Relaxed structures from a DFT study of B2H6 adsorbed on TiN(111), with a full layer of O in the places of the next N

They can include metastable forms and reference structures, such as a clean host or a free molecule. Learned potentials proposed many of the starting structures, and made any amorphous part.

A slab (B2H6N36O24Ti48), relaxed in r2SCAN+rVV10 with the first 48 atoms held:
116
Lattice="10.3475 0 0 -5.1737 8.9612 0 0 0 30" pbc="T T F"
O 1.725 0 5
O 6.898 0 5
O -0.862 1.494 5
O 4.311 1.494 5
O 1.725 2.987 5
O 6.898 2.987 5
O -0.862 4.481 5
O 4.311 4.481 5
O -3.449 5.974 5
O 1.725 5.974 5
O -0.862 7.468 5
O 4.311 7.468 5
Ti 3.449 0 5.95
Ti 8.623 0 5.95
Ti 0.862 1.494 5.95
Ti 6.036 1.494 5.95
Ti -1.725 2.987 5.95
Ti 3.449 2.987 5.95
Ti 0.862 4.481 5.95
Ti 6.036 4.481 5.95
Ti -1.725 5.974 5.95
Ti 3.449 5.974 5.95
Ti -4.311 7.468 5.95
Ti 0.862 7.468 5.95
N 0 0 7.17
N 5.174 0 7.17
N 2.587 1.494 7.17
N 7.761 1.494 7.17
N 0 2.987 7.17
N 5.174 2.987 7.17
N -2.587 4.481 7.17
N 2.587 4.481 7.17
N 0 5.974 7.17
N 5.174 5.974 7.17
N -2.587 7.468 7.17
N 2.587 7.468 7.17
Ti 1.725 0 8.389
Ti 6.898 0 8.389
Ti -0.862 1.494 8.389
Ti 4.311 1.494 8.389
Ti 1.725 2.987 8.389
Ti 6.898 2.987 8.389
Ti -0.862 4.481 8.389
Ti 4.311 4.481 8.389
Ti -3.449 5.974 8.389
Ti 1.725 5.974 8.389
Ti -0.862 7.468 8.389
Ti 4.311 7.468 8.389
N 3.45 0.001 9.609
N 8.623 0.002 9.609
N 0.863 1.495 9.609
N 6.037 1.495 9.609
N -1.724 2.989 9.61
N 3.45 2.989 9.61
N 0.863 4.482 9.609
N 6.037 4.482 9.609
N -1.724 5.975 9.609
N 3.45 5.976 9.608
N -4.311 7.469 9.609
N 0.864 7.469 9.61
Ti 0.001 0.004 10.819
Ti 5.175 0.004 10.819
Ti 2.587 1.494 10.819
Ti 7.762 1.495 10.819
Ti 0.003 2.989 10.819
Ti 5.177 2.989 10.819
Ti -2.587 4.485 10.821
Ti 2.587 4.484 10.819
Ti 0 5.976 10.819
Ti 5.174 5.976 10.818
Ti -2.584 7.47 10.819
Ti 2.591 7.47 10.821
N 1.727 0.005 12.056
N 6.9 0.003 12.059
N -0.861 1.495 12.059
N 4.313 1.496 12.059
N 1.725 2.99 12.059
N 6.899 2.989 12.059
N -0.861 4.483 12.059
N 4.313 4.483 12.059
N -3.446 5.974 12.057
N 1.726 5.976 12.059
N -0.862 7.47 12.059
N 4.31 7.47 12.057
Ti 3.457 0.011 13.305
Ti 8.632 0.012 13.306
Ti 0.868 1.506 13.306
Ti 6.043 1.506 13.306
Ti -1.718 2.999 13.3
Ti 3.456 2.998 13.299
Ti 0.869 4.493 13.305
Ti 6.043 4.494 13.306
Ti -1.719 5.987 13.307
Ti 3.457 5.987 13.308
Ti -4.307 7.476 13.278
Ti 0.869 7.479 13.3
O 0.003 0 14.229
O 5.176 0.003 14.226
O 2.587 1.494 14.225
O 7.761 1.494 14.228
O 0.001 2.989 14.226
O 5.175 2.989 14.227
O -2.587 4.482 14.228
O 2.588 4.482 14.227
O 0 5.975 14.228
O 5.174 5.975 14.228
O -2.588 7.47 14.228
O 2.588 7.469 14.228
H -3.636 8.608 16.332
H 3.464 0.094 16.83
H 0.957 1.534 16.839
B 0.971 0.412 17.233
B -2.684 8.501 17.228
H -2.651 7.377 17.615
H 5.159 8.834 17.624
H 1.912 0.288 18.144

A slab (B2H6N36O24Ti48), relaxed in r2SCAN+rVV10 with the first 48 atoms held:
116
Lattice="10.3475 0 0 -5.1737 8.9612 0 0 0 30" pbc="T T F"
O 1.725 0 5
O 6.898 0 5
O -0.862 1.494 5
O 4.311 1.494 5
O 1.725 2.987 5
O 6.898 2.987 5
O -0.862 4.481 5
O 4.311 4.481 5
O -3.449 5.974 5
O 1.725 5.974 5
O -0.862 7.468 5
O 4.311 7.468 5
Ti 3.449 0 5.95
Ti 8.623 0 5.95
Ti 0.862 1.494 5.95
Ti 6.036 1.494 5.95
Ti -1.725 2.987 5.95
Ti 3.449 2.987 5.95
Ti 0.862 4.481 5.95
Ti 6.036 4.481 5.95
Ti -1.725 5.974 5.95
Ti 3.449 5.974 5.95
Ti -4.311 7.468 5.95
Ti 0.862 7.468 5.95
N 0 0 7.17
N 5.174 0 7.17
N 2.587 1.494 7.17
N 7.761 1.494 7.17
N 0 2.987 7.17
N 5.174 2.987 7.17
N -2.587 4.481 7.17
N 2.587 4.481 7.17
N 0 5.974 7.17
N 5.174 5.974 7.17
N -2.587 7.468 7.17
N 2.587 7.468 7.17
Ti 1.725 0 8.389
Ti 6.898 0 8.389
Ti -0.862 1.494 8.389
Ti 4.311 1.494 8.389
Ti 1.725 2.987 8.389
Ti 6.898 2.987 8.389
Ti -0.862 4.481 8.389
Ti 4.311 4.481 8.389
Ti -3.449 5.974 8.389
Ti 1.725 5.974 8.389
Ti -0.862 7.468 8.389
Ti 4.311 7.468 8.389
N 3.45 0.002 9.609
N 8.623 0.002 9.609
N 0.863 1.496 9.61
N 6.037 1.495 9.61
N -1.724 2.989 9.608
N 3.45 2.988 9.609
N 0.863 4.482 9.609
N 6.036 4.482 9.608
N -1.724 5.976 9.609
N 3.45 5.976 9.61
N -4.311 7.469 9.608
N 0.864 7.469 9.609
Ti 0 0.001 10.818
Ti 5.174 0 10.821
Ti 2.59 1.496 10.819
Ti 7.764 1.497 10.819
Ti 0 2.992 10.822
Ti 5.174 2.992 10.819
Ti -2.587 4.481 10.818
Ti 2.588 4.481 10.818
Ti 0.003 5.977 10.819
Ti 5.178 5.977 10.82
Ti -2.587 7.472 10.818
Ti 2.588 7.472 10.819
N 1.727 0.003 12.059
N 6.9 0.002 12.059
N -0.862 1.496 12.059
N 4.312 1.496 12.059
N 1.726 2.99 12.059
N 6.9 2.99 12.059
N -0.859 4.48 12.057
N 4.312 4.483 12.058
N -3.451 5.977 12.055
N 1.725 5.977 12.059
N -0.859 7.474 12.057
N 4.312 7.471 12.058
Ti 3.455 0.01 13.311
Ti 8.63 0.013 13.305
Ti 0.869 1.505 13.298
Ti 6.043 1.507 13.298
Ti -1.719 3.002 13.31
Ti 3.456 2.999 13.305
Ti 0.868 4.495 13.31
Ti 6.043 4.493 13.303
Ti -1.716 5.985 13.272
Ti 3.457 5.986 13.297
Ti -4.304 7.479 13.304
Ti 0.869 7.479 13.311
O 0 0 14.227
O 5.175 0.001 14.227
O 2.588 1.495 14.228
O 7.762 1.496 14.228
O 0.001 2.989 14.227
O 5.174 2.99 14.227
O -2.589 4.484 14.228
O 2.587 4.481 14.228
O 0.002 5.977 14.224
O 5.177 5.976 14.229
O -2.588 7.468 14.227
O 2.587 7.47 14.228
H -2.299 5.986 16.38
H -0.916 4.548 16.834
H -0.916 7.421 16.837
B -1.876 5.108 17.258
B -1.875 6.861 17.261
H 7.528 4.512 17.668
H -2.818 7.456 17.674
H -1.503 5.983 18.167

A slab (B2H6N36O24Ti48), relaxed in r2SCAN+rVV10 with the first 48 atoms held:
116
Lattice="10.3475 0 0 -5.1737 8.9612 0 0 0 30" pbc="T T F"
O 1.725 0 5
O 6.898 0 5
O -0.862 1.494 5
O 4.311 1.494 5
O 1.725 2.987 5
O 6.898 2.987 5
O -0.862 4.481 5
O 4.311 4.481 5
O -3.449 5.974 5
O 1.725 5.974 5
O -0.862 7.468 5
O 4.311 7.468 5
Ti 3.449 0 5.95
Ti 8.623 0 5.95
Ti 0.862 1.494 5.95
Ti 6.036 1.494 5.95
Ti -1.725 2.987 5.95
Ti 3.449 2.987 5.95
Ti 0.862 4.481 5.95
Ti 6.036 4.481 5.95
Ti -1.725 5.974 5.95
Ti 3.449 5.974 5.95
Ti -4.311 7.468 5.95
Ti 0.862 7.468 5.95
N 0 0 7.17
N 5.174 0 7.17
N 2.587 1.494 7.17
N 7.761 1.494 7.17
N 0 2.987 7.17
N 5.174 2.987 7.17
N -2.587 4.481 7.17
N 2.587 4.481 7.17
N 0 5.974 7.17
N 5.174 5.974 7.17
N -2.587 7.468 7.17
N 2.587 7.468 7.17
Ti 1.725 0 8.389
Ti 6.898 0 8.389
Ti -0.862 1.494 8.389
Ti 4.311 1.494 8.389
Ti 1.725 2.987 8.389
Ti 6.898 2.987 8.389
Ti -0.862 4.481 8.389
Ti 4.311 4.481 8.389
Ti -3.449 5.974 8.389
Ti 1.725 5.974 8.389
Ti -0.862 7.468 8.389
Ti 4.311 7.468 8.389
N 3.451 0.001 9.611
N 8.623 0.002 9.609
N 0.864 1.495 9.609
N 6.036 1.495 9.609
N -1.724 2.989 9.609
N 3.45 2.988 9.609
N 0.863 4.482 9.61
N 6.037 4.482 9.61
N -1.724 5.975 9.609
N 3.45 5.975 9.608
N -4.31 7.469 9.608
N 0.863 7.469 9.608
Ti 0.004 0.002 10.817
Ti 5.178 0.003 10.822
Ti 2.587 1.497 10.819
Ti 7.761 1.498 10.819
Ti 0 2.987 10.821
Ti 5.174 2.989 10.819
Ti -2.584 4.483 10.82
Ti 2.59 4.483 10.819
Ti 0.001 5.978 10.819
Ti 5.174 5.979 10.82
Ti -2.586 7.468 10.818
Ti 2.587 7.468 10.818
N 1.726 0.003 12.059
N 6.896 0.002 12.057
N -0.859 1.499 12.056
N 4.313 1.496 12.059
N 1.726 2.988 12.059
N 6.9 2.989 12.06
N -0.862 4.483 12.06
N 4.313 4.482 12.059
N -3.447 5.976 12.059
N 1.726 5.977 12.059
N -0.861 7.469 12.059
N 4.315 7.467 12.055
Ti 3.456 0.011 13.299
Ti 8.627 0.014 13.271
Ti 0.867 1.504 13.311
Ti 6.046 1.505 13.31
Ti -1.719 2.998 13.31
Ti 3.456 2.999 13.305
Ti 0.87 4.493 13.299
Ti 6.042 4.493 13.298
Ti -1.717 5.986 13.305
Ti 3.456 5.985 13.304
Ti -4.305 7.479 13.304
Ti 0.872 7.48 13.309
O 5.175 0.001 14.228
O 2.586 1.495 14.227
O 7.762 1.495 14.227
O 0.001 2.987 14.228
O 5.174 2.987 14.228
O -2.585 4.482 14.228
O 2.589 4.482 14.227
O 0.001 5.976 14.228
O 5.173 5.978 14.229
O -2.587 7.468 14.227
O 2.59 7.467 14.227
O -5.173 8.96 14.225
H 3.86 8.258 16.321
H 9.68 1.083 17.067
H 2.003 8.606 17.094
B 3.009 7.999 17.282
B 4.528 8.871 17.265
H 5.547 8.284 17.444
H 3.006 6.825 17.473
H 3.694 8.582 18.242

A slab (B2H6N36O24Ti48), relaxed in r2SCAN+rVV10 with the first 48 atoms held:
116
Lattice="10.3475 0 0 -5.1737 8.9612 0 0 0 30" pbc="T T F"
O 1.725 0 5
O 6.898 0 5
O -0.862 1.494 5
O 4.311 1.494 5
O 1.725 2.987 5
O 6.898 2.987 5
O -0.862 4.481 5
O 4.311 4.481 5
O -3.449 5.974 5
O 1.725 5.974 5
O -0.862 7.468 5
O 4.311 7.468 5
Ti 3.449 0 5.95
Ti 8.623 0 5.95
Ti 0.862 1.494 5.95
Ti 6.036 1.494 5.95
Ti -1.725 2.987 5.95
Ti 3.449 2.987 5.95
Ti 0.862 4.481 5.95
Ti 6.036 4.481 5.95
Ti -1.725 5.974 5.95
Ti 3.449 5.974 5.95
Ti -4.311 7.468 5.95
Ti 0.862 7.468 5.95
N 0 0 7.17
N 5.174 0 7.17
N 2.587 1.494 7.17
N 7.761 1.494 7.17
N 0 2.987 7.17
N 5.174 2.987 7.17
N -2.587 4.481 7.17
N 2.587 4.481 7.17
N 0 5.974 7.17
N 5.174 5.974 7.17
N -2.587 7.468 7.17
N 2.587 7.468 7.17
Ti 1.725 0 8.389
Ti 6.898 0 8.389
Ti -0.862 1.494 8.389
Ti 4.311 1.494 8.389
Ti 1.725 2.987 8.389
Ti 6.898 2.987 8.389
Ti -0.862 4.481 8.389
Ti 4.311 4.481 8.389
Ti -3.449 5.974 8.389
Ti 1.725 5.974 8.389
Ti -0.862 7.468 8.389
Ti 4.311 7.468 8.389
N 3.45 0.001 9.61
N 8.623 0.002 9.61
N 0.863 1.495 9.609
N 6.037 1.495 9.609
N -1.724 2.989 9.609
N 3.45 2.989 9.609
N 0.864 4.482 9.61
N 6.037 4.482 9.609
N -1.723 5.976 9.609
N 3.45 5.976 9.609
N -4.311 7.47 9.609
N 0.863 7.469 9.61
Ti 0.002 0.003 10.819
Ti 5.176 0.003 10.819
Ti 2.587 1.497 10.819
Ti 7.761 1.498 10.821
Ti 0.001 2.989 10.819
Ti 5.175 2.989 10.819
Ti -2.584 4.483 10.819
Ti 2.59 4.483 10.821
Ti 0.001 5.977 10.819
Ti 5.174 5.978 10.818
Ti -2.586 7.469 10.819
Ti 2.588 7.469 10.819
N 1.726 0.003 12.058
N 6.899 0.002 12.059
N -0.861 1.496 12.059
N 4.313 1.496 12.059
N 1.726 2.989 12.059
N 6.901 2.987 12.057
N -0.861 4.483 12.059
N 4.31 4.483 12.057
N -3.447 5.979 12.056
N 1.726 5.977 12.059
N -0.861 7.47 12.058
N 4.313 7.47 12.059
Ti 3.456 0.012 13.302
Ti 8.63 0.012 13.302
Ti 0.869 1.507 13.305
Ti 6.043 1.507 13.306
Ti -1.719 3.001 13.304
Ti 3.457 3 13.306
Ti 0.869 4.492 13.302
Ti 6.041 4.489 13.28
Ti -1.717 5.985 13.305
Ti 3.458 5.986 13.306
Ti -4.306 7.48 13.304
Ti 0.87 7.48 13.304
O 0.001 0.003 14.226
O 5.175 0.002 14.227
O 2.587 1.495 14.227
O 7.761 1.495 14.228
O 0 2.988 14.228
O 5.174 2.988 14.228
O -2.589 4.484 14.229
O 2.588 4.482 14.228
O 0.002 5.976 14.226
O 5.177 5.974 14.229
O -2.586 7.469 14.224
O 2.588 7.469 14.228
H 6.707 5.645 16.34
H -1.71 6.095 16.82
H -4.217 7.542 16.818
B -2.684 5.55 17.232
B 6.146 6.426 17.23
H 7.695 4.433 17.637
H 5.162 5.894 17.634
H -3.256 6.314 18.138

A slab (B2H6N36O24Ti48), relaxed in rev-vdW-DF2 with the first 48 atoms held:
116
Lattice="10.362 0 0 -5.181 8.9737 0 0 0 30.042" pbc="T T F"
O 1.727 0 5.007
O 6.908 0 5.007
O -0.863 1.496 5.007
O 4.317 1.496 5.007
O 1.727 2.991 5.007
O 6.908 2.991 5.007
O -0.863 4.487 5.007
O 4.317 4.487 5.007
O -3.454 5.982 5.007
O 1.727 5.982 5.007
O -0.863 7.479 5.007
O 4.317 7.479 5.007
Ti 3.454 0 5.958
Ti 8.635 0 5.958
Ti 0.863 1.496 5.958
Ti 6.045 1.496 5.958
Ti -1.727 2.991 5.958
Ti 3.454 2.991 5.958
Ti 0.863 4.487 5.958
Ti 6.045 4.487 5.958
Ti -1.727 5.982 5.958
Ti 3.454 5.982 5.958
Ti -4.317 7.479 5.958
Ti 0.863 7.479 5.958
N 0 0 7.18
N 5.181 0 7.18
N 2.591 1.496 7.18
N 7.772 1.496 7.18
N 0 2.991 7.18
N 5.181 2.991 7.18
N -2.591 4.487 7.18
N 2.591 4.487 7.18
N 0 5.982 7.18
N 5.181 5.982 7.18
N -2.591 7.479 7.18
N 2.591 7.479 7.18
Ti 1.727 0 8.401
Ti 6.908 0 8.401
Ti -0.863 1.496 8.401
Ti 4.317 1.496 8.401
Ti 1.727 2.991 8.401
Ti 6.908 2.991 8.401
Ti -0.863 4.487 8.401
Ti 4.317 4.487 8.401
Ti -3.454 5.982 8.401
Ti 1.727 5.982 8.401
Ti -0.863 7.479 8.401
Ti 4.317 7.479 8.401
N 3.455 0.002 9.623
N 8.636 0.002 9.623
N 0.864 1.497 9.622
N 6.045 1.497 9.622
N -1.726 2.993 9.622
N 3.454 2.993 9.622
N 0.865 4.488 9.623
N 6.045 4.488 9.621
N -1.726 5.984 9.622
N 3.454 5.984 9.622
N -4.317 7.48 9.621
N 0.864 7.48 9.622
Ti 0.002 0.003 10.834
Ti 5.183 0.003 10.834
Ti 2.592 1.499 10.834
Ti 7.772 1.5 10.836
Ti 0.001 2.994 10.835
Ti 5.182 2.993 10.833
Ti -2.588 4.49 10.834
Ti 2.594 4.49 10.836
Ti 0.001 5.986 10.834
Ti 5.182 5.986 10.833
Ti -2.589 7.48 10.834
Ti 2.592 7.48 10.835
N 1.728 0.003 12.073
N 6.909 0.002 12.074
N -0.862 1.498 12.074
N 4.319 1.498 12.073
N 1.728 2.993 12.074
N 6.911 2.991 12.071
N -0.862 4.489 12.073
N 4.316 4.489 12.071
N -3.452 5.987 12.069
N 1.728 5.985 12.074
N -0.862 7.481 12.073
N 4.318 7.48 12.073
Ti 3.459 0.009 13.319
Ti 8.641 0.011 13.319
Ti 0.869 1.507 13.322
Ti 6.05 1.508 13.322
Ti -1.723 3.004 13.322
Ti 3.462 3.002 13.322
Ti 0.87 4.498 13.319
Ti 6.049 4.495 13.297
Ti -1.72 5.992 13.318
Ti 3.463 5.993 13.322
Ti -4.312 7.489 13.318
Ti 0.87 7.489 13.321
O 0.001 0.002 14.253
O 5.182 0.001 14.254
O 2.591 1.497 14.254
O 7.772 1.497 14.255
O 0 2.993 14.255
O 5.182 2.993 14.254
O -2.593 4.49 14.254
O 2.592 4.488 14.255
O 0.001 5.984 14.253
O 5.185 5.982 14.254
O -2.591 7.478 14.251
O 2.592 7.479 14.254
H 6.687 5.629 16.41
H -1.747 6.057 16.962
H -4.265 7.515 16.955
B -2.739 5.495 17.327
B 6.101 6.377 17.323
H 7.644 4.356 17.689
H 5.101 5.828 17.681
H -3.335 6.226 18.254

A slab (B2H6N36O24Ti48), relaxed in vdW-DF2 with the first 48 atoms held:
116
Lattice="10.6041 0 0 -5.3021 9.1834 0 0 0 30.744" pbc="T T F"
O 1.768 0 5.124
O 7.069 0 5.124
O -0.883 1.531 5.124
O 4.418 1.531 5.124
O 1.768 3.061 5.124
O 7.069 3.061 5.124
O -0.883 4.592 5.124
O 4.418 4.592 5.124
O -3.535 6.122 5.124
O 1.768 6.122 5.124
O -0.883 7.653 5.124
O 4.418 7.653 5.124
Ti 3.534 0 6.098
Ti 8.837 0 6.098
Ti 0.883 1.531 6.098
Ti 6.186 1.531 6.098
Ti -1.768 3.061 6.098
Ti 3.534 3.061 6.098
Ti 0.883 4.592 6.098
Ti 6.186 4.592 6.098
Ti -1.768 6.122 6.098
Ti 3.534 6.122 6.098
Ti -4.418 7.653 6.098
Ti 0.883 7.653 6.098
N 0 0 7.348
N 5.302 0 7.348
N 2.651 1.531 7.348
N 7.953 1.531 7.348
N 0 3.061 7.348
N 5.302 3.061 7.348
N -2.651 4.592 7.348
N 2.651 4.592 7.348
N 0 6.122 7.348
N 5.302 6.122 7.348
N -2.651 7.653 7.348
N 2.651 7.653 7.348
Ti 1.768 0 8.597
Ti 7.069 0 8.597
Ti -0.883 1.531 8.597
Ti 4.418 1.531 8.597
Ti 1.768 3.061 8.597
Ti 7.069 3.061 8.597
Ti -0.883 4.592 8.597
Ti 4.418 4.592 8.597
Ti -3.535 6.122 8.597
Ti 1.768 6.122 8.597
Ti -0.883 7.653 8.597
Ti 4.418 7.653 8.597
N 3.535 0.001 9.848
N 8.837 0.001 9.848
N 0.884 1.532 9.847
N 6.186 1.531 9.846
N -1.767 3.062 9.846
N 3.535 3.062 9.846
N 0.885 4.592 9.848
N 6.186 4.593 9.847
N -1.766 6.123 9.845
N 3.535 6.123 9.846
N -4.418 7.654 9.846
N 0.884 7.654 9.847
Ti 0.003 0.001 11.084
Ti 5.305 0.001 11.085
Ti 2.65 1.533 11.085
Ti 7.951 1.534 11.088
Ti -0.001 3.06 11.085
Ti 5.301 3.059 11.083
Ti -2.648 4.592 11.084
Ti 2.655 4.592 11.088
Ti -0.001 6.125 11.084
Ti 5.301 6.125 11.084
Ti -2.652 7.651 11.085
Ti 2.651 7.651 11.085
N 1.768 0.003 12.35
N 7.072 3.06 12.349
N 4.416 4.594 12.349
N -3.532 6.127 12.345
N -0.882 7.655 12.35
N 7.07 0.002 12.351
N -0.882 1.534 12.351
N 4.42 1.533 12.351
N 1.769 3.062 12.351
N -0.883 4.594 12.351
N 1.769 6.125 12.351
N 4.42 7.654 12.351
Ti 3.544 0.015 13.633
Ti 8.847 0.018 13.631
Ti 0.893 1.549 13.643
Ti 6.195 1.549 13.645
Ti -1.76 3.082 13.646
Ti 3.546 3.078 13.644
Ti 0.894 4.609 13.631
Ti 6.193 4.604 13.603
Ti -1.756 6.138 13.639
Ti 3.55 6.139 13.648
Ti -4.41 7.67 13.638
Ti 0.895 7.67 13.641
O 0.003 0.003 14.559
O 5.304 0.002 14.561
O 2.652 1.533 14.561
O 7.954 1.534 14.562
O 0 3.063 14.561
O 5.303 3.062 14.562
O -2.651 4.597 14.561
O 2.654 4.594 14.562
O 0.001 6.126 14.559
O 5.306 6.125 14.561
O -2.65 7.654 14.556
O 2.653 7.654 14.561
H 6.876 5.77 16.803
H -1.792 6.209 17.265
H -4.315 7.667 17.265
B -2.76 5.673 17.685
B 6.309 6.56 17.684
H 7.875 4.566 18.098
H 5.333 6.034 18.098
H -3.335 6.451 18.579
